Relaxed structures from a DFT study of Si on C's site near the interface of SiO2 on 4H-SiC(1-100)

They can include metastable forms and reference structures, such as a clean host or a free molecule. Learned potentials proposed many of the starting structures, and made any amorphous part.

A periodic cell (C79H4O69Si113), relaxed in r2SCAN:
265
Lattice="12.3112 0 0 0 10.0772 0 -0.1149 0.7693 25.09" pbc="T T T"
Si 7.621 5.185 0.176
Si 4.528 5.301 0.173
C 7.757 7.09 0.196
C 1.489 7.201 0.237
C 4.598 7.213 0.161
H 3.031 10.051 0.171
Si 10.748 5.164 0.342
Si 1.48 5.311 0.307
C 10.74 7.056 0.365
C 6.074 4.599 1.046
Si 6.159 7.795 1.049
Si 6.093 2.714 1.131
Si 3.026 2.804 1.123
C 9.151 4.562 1.119
Si 3.051 7.785 1.131
Si 9.183 2.718 1.218
Si 12.294 2.671 1.151
C 12.3 4.557 1.165
C 3.033 4.697 1.181
Si 9.21 7.78 1.19
Si 12.279 7.782 1.177
C 3.039 9.654 1.195
C 6.163 9.678 1.155
C 9.189 9.675 1.173
C 12.232 9.66 1.187
Si 1.495 0.218 2.038
Si 4.589 0.227 2.019
C 1.525 2.11 2.028
C 4.55 2.125 2.003
Si 7.661 0.213 2.083
Si 10.721 0.209 2.089
C 7.631 2.109 2.059
C 10.742 2.103 2.064
C 6.143 7.142 2.848
Si 6.106 5.242 2.867
Si 9.177 5.236 2.906
Si 12.28 5.225 2.94
Si 3.041 5.275 2.942
C 9.204 7.133 2.941
C 12.282 7.126 2.936
C 3.048 7.163 2.917
Si 1.509 2.732 3.812
Si 4.566 2.736 3.795
Si 7.646 2.731 3.82
Si 10.739 2.728 3.826
C 1.507 4.622 3.835
C 4.58 4.626 3.799
C 7.64 4.619 3.79
C 10.725 4.616 3.806
Si 1.508 7.773 3.82
Si 4.597 7.779 3.779
Si 7.659 7.762 3.802
Si 10.745 7.758 3.829
C 10.733 9.647 3.848
C 1.495 9.661 3.819
C 4.589 9.667 3.802
C 7.663 9.65 3.841
Si 3.041 0.211 4.699
Si 6.117 0.214 4.705
Si 9.199 0.208 4.727
Si 12.276 0.211 4.721
C 3.038 2.108 4.699
C 6.106 2.107 4.685
C 9.196 2.105 4.705
C 12.278 2.108 4.707
Si 1.499 5.254 5.609
Si 4.58 5.255 5.575
Si 7.65 5.253 5.571
Si 10.732 5.252 5.585
C 1.504 7.148 5.603
C 7.659 7.146 5.576
C 10.742 7.144 5.603
C 4.588 7.152 5.568
Si 3.032 2.734 6.473
Si 6.114 2.732 6.452
Si 9.202 2.733 6.477
Si 12.271 2.735 6.482
C 3.044 4.625 6.489
C 6.112 4.62 6.452
C 9.195 4.622 6.462
C 12.263 4.625 6.489
Si 3.047 7.771 6.48
Si 6.125 7.774 6.462
Si 9.198 7.773 6.475
Si 12.276 7.771 6.5
C 3.036 9.66 6.482
C 6.12 9.662 6.479
C 9.207 9.661 6.499
C 12.276 9.659 6.499
C 4.577 2.108 7.327
C 7.657 2.107 7.336
C 1.488 2.11 7.369
C 10.742 2.117 7.386
Si 1.498 10.292 7.386
Si 4.576 10.291 7.359
Si 7.664 10.292 7.366
Si 10.746 10.297 7.396
Si 6.112 5.255 8.219
Si 9.196 5.259 8.237
C 6.134 7.148 8.228
C 9.197 7.152 8.245
Si 3.044 5.253 8.276
Si 12.254 5.257 8.273
C 3.047 7.149 8.27
C 12.268 7.151 8.289
Si 1.476 2.73 9.146
Si 4.58 2.734 9.084
Si 7.657 2.736 9.099
C 1.481 4.622 9.148
C 7.647 4.625 9.077
Si 4.614 7.77 9.125
Si 7.665 7.778 9.136
C 4.576 9.654 9.132
C 7.672 9.661 9.141
Si 10.739 2.741 9.174
C 4.601 4.623 9.155
C 10.711 4.632 9.18
Si 1.504 7.776 9.171
Si 10.713 7.788 9.158
C 1.492 9.663 9.175
C 10.755 9.674 9.18
C 3.04 2.085 9.938
C 6.11 2.097 9.935
C 9.184 2.104 10.002
Si 3.038 10.27 10.043
Si 6.119 10.292 9.993
Si 9.21 10.299 10.047
C -0.034 2.132 10.125
Si -0.023 10.3 10.12
Si 7.641 5.266 10.822
Si 1.478 5.272 10.912
C 4.669 7.151 10.893
C 7.668 7.162 10.919
C 10.666 7.186 10.942
Si 4.65 5.257 10.96
Si 10.683 5.308 10.966
C 1.512 7.16 10.97
Si 3.058 2.741 11.654
Si 6.097 2.705 11.678
C 3.044 4.647 11.737
C 9.115 4.584 11.745
Si 9.189 2.704 11.769
C 6.212 4.579 11.835
Si 3.144 7.73 11.779
Si 6.165 7.829 11.815
Si 12.211 7.755 11.8
C 3.063 9.617 11.837
C 6.129 9.702 11.762
C 9.216 9.716 11.843
Si 12.19 2.865 11.919
C 12.216 4.729 11.865
Si 9.154 7.844 11.863
C -0.032 9.617 11.911
C 4.59 2.132 12.57
C 7.609 2.133 12.611
C 10.681 2.098 12.71
Si 4.6 10.322 12.674
Si 7.643 10.347 12.672
Si 10.758 10.299 12.821
Si 1.542 9.802 12.911
O 8.71 4.966 13.122
O 3.468 6.961 13.213
O 12.007 7.08 13.285
Si 1.557 2.522 13.439
Si 3.03 5.425 13.43
O 6.368 7.505 13.44
Si 7.168 4.467 13.492
O 8.952 7.579 13.496
Si 0.027 5.519 13.574
H 10.611 2.502 13.73
O 1.439 0.963 13.944
O 7.318 2.856 13.86
Si 3.798 2.9 14.041
O 1.73 8.635 14.018
O 1.559 5.408 14.095
H 4.631 9.868 14.08
O 7.595 9.73 14.188
O 4.038 4.505 14.332
Si 7.631 8.096 14.326
O 10.854 9.824 14.398
O 11.426 4.994 14.798
O 6.662 5.113 14.847
O 4.053 2.056 15.369
Si 1.727 8.513 15.626
O 7.602 7.787 15.915
Si 11.188 9.333 15.918
O 2.7 7.251 15.972
O 0.157 8.328 16.014
O 11.097 2.994 16.447
Si 11.411 4.585 16.363
Si 6.189 4.955 16.381
O 2.332 9.811 16.425
O 5.125 6.142 16.612
O 9.903 8.649 16.588
O 5.593 3.517 16.844
Si 4.224 2.675 16.853
O 11.57 10.572 16.873
Si 3.99 7.202 16.968
O 0.55 4.816 17.093
O 10.228 5.374 17.119
O 4.595 8.733 17.051
O 3.078 3.765 17.198
O 7.536 5.039 17.217
Si 8.465 8.295 17.229
Si 11.777 1.941 17.478
Si 3.541 9.912 17.517
O 4.176 1.316 17.736
O 1.036 2.307 17.663
Si 1.605 3.821 17.847
Si 8.866 5.442 17.994
O 7.751 9.569 17.992
O 8.649 7.047 18.288
O 3.361 6.842 18.418
O 11.142 2.145 18.946
O 3.006 9.439 18.977
O 8.967 4.33 19.184
O 1.783 4.242 19.39
Si 8.039 10.18 19.506
Si 3.317 7.963 19.588
O 9.621 9.782 19.594
O 7.909 1.767 19.776
O 4.802 7.954 20.204
Si 8.587 3.219 20.332
O 11.694 8.12 20.347
O 2.092 7.597 20.546
O 7.067 9.316 20.526
Si 11.317 2.131 20.557
Si 10.689 9.354 20.731
Si 1.208 4.309 20.896
O 11.575 10.681 21.042
O 9.922 2.729 21.112
O 0.209 3.054 21.1
O 0.396 5.711 21.067
Si 0.604 7.32 21.097
Si 6.123 8.096 21.109
O 6.898 6.665 21.23
O 7.803 4.171 21.434
O 2.46 4.147 21.946
O 9.679 8.986 21.929
Si 7.793 5.648 22.148
O 9.225 6.445 22.329
O 0.593 7.896 22.596
O 5.526 8.337 22.588
Si 9.37 7.906 23.058
O 2.933 8.967 23.107
Si 2.752 4.522 23.492
Si 1.4 8.802 23.643
Si 4.468 8.942 23.624
O 7.31 5.478 23.703
O 0.767 10.318 23.68
O 4.951 10.514 23.735
O 4.098 5.439 23.752
O 7.638 0.919 23.853
O 10.49 0.888 23.883
O 1.463 5.437 23.898
O 7.998 8.263 23.895
H 10.689 5.516 24.022
O 10.645 8.143 24.037
Si 6.161 1.137 24.549
Si 11.981 1.055 24.557
Si 9.065 1.225 24.593
O 2.862 3.277 24.568
O 5.95 2.748 24.741
O -0.093 2.675 24.76
O 9.076 2.848 24.805

A periodic cell (C79H4O69Si113), relaxed in r2SCAN:
265
Lattice="12.3112 0 0 0 10.0772 0 -0.1149 0.7693 25.09" pbc="T T T"
Si 7.617 5.178 0.181
Si 4.522 5.291 0.175
C 7.754 7.083 0.199
C 1.483 7.188 0.237
C 4.593 7.203 0.163
H 3.023 10.038 0.171
Si 10.742 5.153 0.345
Si 1.473 5.298 0.305
C 10.736 7.045 0.37
C 6.068 4.589 1.049
Si 6.087 2.704 1.136
Si 3.019 2.792 1.12
C 9.145 4.551 1.123
Si 3.044 7.773 1.131
Si 6.154 7.785 1.052
Si 9.177 2.707 1.221
Si 12.288 2.658 1.151
C 12.293 4.544 1.166
C 3.026 4.685 1.18
Si 9.206 7.77 1.194
Si 12.274 7.768 1.181
C 3.032 9.641 1.196
C 12.226 9.646 1.188
C 6.157 9.668 1.158
C 9.184 9.664 1.175
Si 1.488 0.205 2.039
Si 4.581 0.215 2.019
C 1.519 2.098 2.028
C 4.541 2.113 2.002
Si 7.656 0.202 2.086
Si 10.716 0.196 2.091
C 7.626 2.098 2.063
C 10.736 2.091 2.067
Si 6.099 5.23 2.871
Si 9.171 5.223 2.91
Si 12.273 5.211 2.941
Si 3.033 5.262 2.943
C 3.041 7.15 2.917
C 6.138 7.13 2.851
C 9.199 7.12 2.944
C 12.276 7.112 2.94
Si 1.5 2.719 3.814
Si 4.555 2.722 3.795
Si 7.641 2.718 3.824
Si 10.734 2.715 3.83
C 1.499 4.608 3.837
C 4.572 4.613 3.799
C 7.634 4.606 3.793
C 10.718 4.603 3.809
Si 7.654 7.749 3.806
Si 10.739 7.744 3.833
Si 1.501 7.759 3.823
Si 4.59 7.765 3.78
C 1.487 9.647 3.819
C 7.659 9.637 3.842
C 10.727 9.633 3.85
C 4.581 9.653 3.801
Si 3.032 0.197 4.699
Si 6.111 0.199 4.701
Si 9.195 0.195 4.73
Si 12.27 0.197 4.723
C 3.027 2.093 4.702
C 6.097 2.092 4.68
C 9.193 2.092 4.711
C 12.271 2.095 4.714
Si 1.489 5.239 5.612
Si 4.569 5.24 5.576
Si 7.644 5.238 5.575
Si 10.724 5.238 5.59
C 1.496 7.134 5.605
C 4.58 7.137 5.568
C 7.654 7.131 5.582
C 10.735 7.129 5.606
Si 6.102 2.716 6.446
C 6.102 4.604 6.45
Si 3.018 2.718 6.479
Si 9.198 2.719 6.485
Si 12.264 2.721 6.492
C 3.032 4.609 6.491
C 9.189 4.608 6.469
C 12.253 4.611 6.495
Si 3.039 7.756 6.482
Si 6.117 7.758 6.463
Si 9.195 7.758 6.483
Si 12.267 7.757 6.503
C 3.026 9.645 6.48
C 6.114 9.645 6.472
C 9.204 9.646 6.501
C 12.268 9.645 6.501
C 4.565 2.09 7.321
C 7.645 2.09 7.324
Si 4.57 10.273 7.349
C 1.474 2.096 7.389
C 10.741 2.104 7.406
Si 1.489 10.278 7.389
Si 7.656 10.274 7.359
Si 10.742 10.282 7.403
Si 6.101 5.237 8.215
Si 9.189 5.243 8.246
C 6.126 7.129 8.229
Si 3.031 5.236 8.279
Si 12.243 5.241 8.28
C 3.039 7.132 8.271
C 9.197 7.137 8.258
C 12.258 7.135 8.291
Si 4.565 2.714 9.075
Si 7.638 2.718 9.079
C 4.589 4.602 9.148
C 7.634 4.607 9.074
Si 4.606 7.748 9.13
Si 7.658 7.758 9.137
C 4.575 9.632 9.115
C 7.665 9.64 9.13
Si 1.462 2.714 9.178
Si 10.733 2.73 9.203
C 1.466 4.603 9.155
C 10.701 4.622 9.198
Si 1.495 7.761 9.168
Si 10.714 7.773 9.179
C 1.483 9.65 9.174
C 10.753 9.661 9.186
C 3.035 2.065 9.949
C 6.096 2.074 9.917
C 9.156 2.085 9.978
Si 3.044 10.243 10.024
Si 6.114 10.268 9.977
Si 9.198 10.28 10.038
Si -0.029 10.296 10.132
C -0.037 2.128 10.21
Si 7.618 5.249 10.82
Si 1.455 5.247 10.919
C 4.666 7.118 10.905
C 7.663 7.138 10.919
Si 4.639 5.236 10.951
Si 10.67 5.297 10.989
C 1.502 7.138 10.952
C 10.683 7.177 10.981
Si 6.064 2.681 11.654
Si 9.097 2.689 11.729
Si 3.069 2.757 11.656
C 3.037 4.637 11.719
C 9.083 4.572 11.747
C 6.134 9.668 11.741
C 6.187 4.553 11.829
Si 3.126 7.681 11.771
Si 6.164 7.802 11.815
Si 12.249 7.764 11.826
C 3.098 9.545 11.781
C 9.2 9.685 11.828
C 12.196 4.709 11.899
Si 9.148 7.822 11.865
C -0.024 9.638 11.922
Si 12.036 2.867 12.052
C 4.585 2.086 12.561
C 7.549 2.107 12.585
Si 4.605 10.274 12.636
Si 7.631 10.328 12.65
C 10.512 2.068 12.682
Si 1.62 9.967 12.824
Si 10.724 10.29 12.801
O 8.669 4.947 13.127
O 3.337 6.924 13.234
O 12.169 7.092 13.319
Si 3.007 5.343 13.434
O 6.368 7.493 13.448
Si 1.896 2.041 13.479
Si 7.128 4.437 13.495
O 8.953 7.568 13.501
O 0.427 2.712 13.579
Si 0.051 5.501 13.614
H 10.412 2.455 13.703
O 7.293 2.824 13.843
H 4.618 9.835 14.049
Si 3.956 2.769 14.145
O 1.562 5.23 14.139
O 1.739 8.995 14.114
O 7.59 9.731 14.172
O 4.022 4.415 14.31
Si 7.633 8.1 14.327
O 10.856 9.822 14.379
O 6.574 5.051 14.848
O 11.393 5.121 14.848
O 4.562 2.128 15.478
Si 1.75 8.689 15.682
O 2.743 7.425 15.942
O 7.617 7.824 15.922
Si 11.185 9.38 15.914
O 0.19 8.424 16.06
Si 11.435 4.682 16.402
Si 6.224 5.064 16.422
O 11.067 3.106 16.487
O 2.349 9.973 16.517
O 5.179 6.29 16.583
O 9.916 8.687 16.603
O 11.538 0.594 16.803
Si 4.026 7.334 16.947
Si 4.359 2.766 16.951
O 3.072 3.743 17.082
O 5.627 3.734 17.148
O 0.602 4.873 17.083
O 7.662 5.163 17.087
O 4.622 8.865 17.084
O 10.323 5.495 17.237
Si 8.471 8.344 17.238
Si 11.745 2.013 17.468
Si 3.576 10.029 17.601
O 1.006 2.355 17.669
Si 1.638 3.846 17.812
O 4.207 1.426 17.856
Si 8.905 5.521 18.014
O 7.754 9.623 17.99
O 8.642 7.118 18.326
O 3.37 6.93 18.374
O 11.102 2.142 18.937
O 3.048 9.507 19.044
O 8.918 4.373 19.174
O 1.868 4.255 19.358
Si 8.043 10.208 19.513
Si 3.336 8.001 19.59
O 9.62 9.796 19.604
O 7.917 1.793 19.787
O 4.821 7.943 20.203
Si 8.587 3.252 20.329
O 11.708 8.147 20.344
Si 11.316 2.155 20.542
O 2.106 7.617 20.532
O 7.067 9.34 20.528
Si 10.693 9.372 20.736
Si 1.246 4.319 20.85
O 0.237 3.07 21.031
O 0.423 5.719 21.012
O 9.937 2.787 21.102
Si 0.617 7.33 21.078
Si 6.135 8.11 21.113
O 11.562 10.71 21.05
O 6.917 6.685 21.236
O 7.799 4.184 21.441
O 2.468 4.153 21.934
O 9.689 8.983 21.934
Si 7.797 5.658 22.156
O 9.236 6.441 22.339
O 0.601 7.875 22.588
O 5.527 8.344 22.589
Si 9.379 7.905 23.063
O 2.929 8.957 23.11
Si 2.747 4.516 23.486
Si 1.395 8.786 23.642
Si 4.463 8.937 23.627
O 7.306 5.481 23.706
O 0.756 10.3 23.678
O 4.94 10.51 23.742
O 4.093 5.432 23.753
O 7.63 0.91 23.856
O 10.482 0.877 23.884
O 1.455 5.425 23.895
O 8.005 8.257 23.9
H 10.682 5.506 24.024
O 10.654 8.137 24.043
Si 11.973 1.04 24.558
Si 6.155 1.129 24.553
Si 9.057 1.214 24.596
O 2.856 3.269 24.562
O 5.947 2.74 24.745
O -0.1 2.66 24.761
O 9.07 2.837 24.809

A periodic cell (C79H4O69Si113, charge -1, net moment 1 μB), relaxed in r2SCAN:
265
Lattice="12.3112 0 0 0 10.0772 0 -0.1149 0.7693 25.09" pbc="T T T"
Si 7.618 5.185 0.181
Si 4.523 5.297 0.173
C 7.753 7.087 0.194
C 1.486 7.202 0.235
C 4.595 7.212 0.159
H 3.026 10.053 0.168
Si 10.742 5.16 0.341
Si 1.473 5.311 0.312
C 10.737 7.054 0.363
C 6.067 4.596 1.038
Si 6.085 2.714 1.131
Si 3.021 2.804 1.125
C 9.147 4.561 1.115
Si 3.048 7.785 1.133
Si 6.157 7.793 1.051
Si 9.178 2.719 1.219
Si 12.286 2.671 1.152
C 12.293 4.555 1.162
C 3.028 4.696 1.175
Si 9.207 7.778 1.189
Si 12.275 7.781 1.179
C 3.035 9.654 1.192
C 6.158 9.677 1.153
C 9.185 9.674 1.17
C 12.227 9.659 1.185
Si 1.491 0.218 2.039
Si 4.583 0.227 2.021
C 1.518 2.111 2.028
C 4.543 2.125 2.001
Si 7.656 0.214 2.084
Si 10.716 0.209 2.091
C 7.623 2.11 2.06
C 10.735 2.103 2.064
C 6.142 7.143 2.843
Si 6.108 5.245 2.86
Si 9.169 5.237 2.901
Si 12.279 5.226 2.938
Si 3.036 5.277 2.94
C 9.203 7.133 2.936
C 12.28 7.126 2.933
C 3.046 7.163 2.913
Si 1.502 2.736 3.818
Si 4.559 2.737 3.797
Si 7.64 2.735 3.826
Si 10.732 2.73 3.828
C 1.504 4.623 3.83
C 4.579 4.628 3.794
C 7.635 4.62 3.784
C 10.721 4.618 3.804
Si 1.505 7.772 3.818
Si 4.595 7.779 3.777
Si 7.657 7.761 3.798
Si 10.744 7.758 3.827
C 7.659 9.65 3.838
C 10.729 9.646 3.846
C 1.491 9.66 3.815
C 4.584 9.666 3.799
Si 3.037 0.213 4.697
Si 6.113 0.215 4.703
Si 9.195 0.211 4.725
Si 12.272 0.212 4.72
C 3.031 2.107 4.697
C 6.096 2.106 4.682
C 9.189 2.105 4.703
C 12.269 2.109 4.706
Si 1.497 5.247 5.607
Si 7.648 5.245 5.568
Si 4.577 5.255 5.576
Si 10.73 5.253 5.587
C 1.504 7.145 5.598
C 7.659 7.143 5.57
C 10.742 7.144 5.598
C 4.587 7.151 5.562
Si 6.11 2.735 6.449
C 6.109 4.62 6.45
Si 3.022 2.738 6.469
Si 9.191 2.737 6.473
Si 12.267 2.739 6.48
C 3.042 4.625 6.486
C 9.193 4.623 6.46
C 12.26 4.625 6.489
Si 3.047 7.771 6.476
Si 6.125 7.774 6.456
Si 9.197 7.773 6.47
Si 12.275 7.772 6.495
C 3.034 9.66 6.478
C 6.118 9.662 6.475
C 9.204 9.661 6.495
C 12.274 9.66 6.495
C 4.569 2.11 7.327
C 7.649 2.107 7.337
C 1.48 2.11 7.37
C 10.733 2.119 7.384
Si 1.495 10.294 7.382
Si 4.573 10.293 7.355
Si 7.66 10.293 7.362
Si 10.742 10.299 7.391
Si 6.109 5.256 8.213
Si 9.201 5.26 8.231
C 6.136 7.148 8.223
C 9.198 7.152 8.241
Si 3.048 5.255 8.269
Si 12.251 5.258 8.268
C 3.048 7.15 8.266
C 12.27 7.151 8.285
Si 1.471 2.732 9.143
Si 4.574 2.736 9.083
Si 7.652 2.737 9.096
C 1.482 4.624 9.146
C 7.648 4.626 9.074
Si 4.614 7.772 9.116
Si 7.666 7.779 9.128
Si 10.714 7.789 9.15
C 4.575 9.655 9.129
C 7.671 9.661 9.138
Si 10.735 2.743 9.171
C 4.601 4.622 9.155
C 10.711 4.632 9.18
Si 1.506 7.777 9.165
C 1.492 9.662 9.172
C 10.755 9.675 9.176
C 3.032 2.085 9.937
C 6.105 2.098 9.933
C 9.178 2.105 10
Si 3.037 10.272 10.038
Si 6.119 10.294 9.987
Si 9.209 10.301 10.041
C -0.039 2.132 10.121
Si -0.023 10.302 10.113
Si 7.642 5.267 10.816
Si 1.478 5.272 10.906
C 4.672 7.15 10.888
C 7.67 7.163 10.914
C 10.668 7.185 10.938
Si 4.65 5.255 10.954
Si 10.684 5.305 10.962
C 1.513 7.16 10.966
Si 3.054 2.746 11.649
Si 6.089 2.708 11.671
C 9.114 4.586 11.745
C 3.044 4.651 11.737
Si 9.184 2.706 11.763
C 6.212 4.582 11.834
Si 3.147 7.73 11.771
Si 6.166 7.83 11.806
Si 12.213 7.755 11.793
C 3.065 9.617 11.833
C 6.13 9.702 11.759
C 9.216 9.715 11.839
Si 12.184 2.86 11.91
C 12.219 4.728 11.865
Si 9.157 7.844 11.854
C -0.031 9.619 11.908
C 4.585 2.134 12.568
C 7.603 2.134 12.606
C 10.673 2.098 12.708
Si 4.6 10.324 12.667
Si 7.643 10.349 12.663
Si 10.757 10.301 12.811
Si 1.544 9.806 12.903
O 8.709 4.967 13.126
O 3.47 6.963 13.21
O 12.01 7.082 13.281
Si 1.545 2.526 13.44
Si 3.03 5.427 13.426
O 6.371 7.506 13.437
Si 7.165 4.467 13.483
O 8.957 7.58 13.491
Si 0.033 5.52 13.567
H 10.608 2.504 13.726
O 1.442 0.961 13.944
O 7.316 2.858 13.859
Si 3.788 2.899 14.035
O 1.732 8.639 14.016
O 1.562 5.42 14.1
H 4.635 9.872 14.075
O 7.599 9.734 14.185
O 4.032 4.505 14.335
Si 7.635 8.1 14.315
O 10.852 9.824 14.394
O 11.429 5.01 14.801
O 6.657 5.114 14.841
O 4.056 2.062 15.369
Si 1.729 8.52 15.619
O 7.609 7.792 15.908
Si 11.19 9.339 15.911
O 2.704 7.26 15.972
O 0.161 8.335 16.017
O 11.098 3.005 16.449
Si 11.416 4.595 16.36
Si 6.191 4.958 16.373
O 2.335 9.817 16.424
O 5.131 6.149 16.617
O 9.91 8.656 16.595
Si 4.226 2.68 16.848
O 5.594 3.524 16.85
O 11.574 10.582 16.864
Si 3.993 7.208 16.965
O 0.553 4.823 17.096
O 10.235 5.382 17.124
O 4.599 8.739 17.053
O 3.079 3.768 17.202
O 7.543 5.04 17.206
Si 8.467 8.3 17.221
Si 11.775 1.948 17.475
Si 3.543 9.918 17.514
O 4.178 1.322 17.736
O 1.033 2.314 17.672
Si 1.607 3.827 17.849
Si 8.866 5.446 17.989
O 7.751 9.572 17.988
O 8.645 7.051 18.283
O 3.361 6.848 18.414
O 11.133 2.144 18.941
O 3.006 9.445 18.974
O 8.964 4.333 19.179
O 1.786 4.249 19.392
Si 8.037 10.181 19.503
Si 3.316 7.968 19.584
O 9.62 9.785 19.593
O 7.905 1.769 19.771
O 4.802 7.96 20.196
Si 8.582 3.224 20.329
O 11.694 8.126 20.342
O 2.09 7.601 20.538
O 7.064 9.319 20.522
Si 11.312 2.134 20.553
Si 10.687 9.357 20.731
Si 1.206 4.314 20.896
O 11.572 10.685 21.038
O 9.917 2.733 21.108
O 0.204 3.06 21.089
O 0.392 5.717 21.06
Si 0.603 7.326 21.096
Si 6.12 8.098 21.109
O 6.891 6.665 21.222
O 7.796 4.175 21.426
O 2.452 4.15 21.947
O 9.677 8.984 21.925
Si 7.786 5.652 22.148
O 9.22 6.448 22.314
O 0.592 7.903 22.591
O 5.517 8.338 22.582
Si 9.366 7.905 23.057
O 2.929 8.97 23.103
Si 2.743 4.527 23.497
Si 1.398 8.804 23.648
Si 4.464 8.942 23.628
O 4.09 5.444 23.744
O 7.304 5.482 23.697
O 0.759 10.319 23.676
O 4.951 10.513 23.729
O 7.634 0.919 23.85
O 10.484 0.888 23.878
O 1.454 5.442 23.895
O 7.993 8.263 23.885
H 10.681 5.525 24.016
O 10.642 8.14 24.032
Si 6.158 1.136 24.552
Si 11.974 1.054 24.561
Si 9.06 1.224 24.596
O 2.854 3.278 24.565
O 5.945 2.746 24.738
O -0.099 2.673 24.758
O 9.069 2.846 24.805
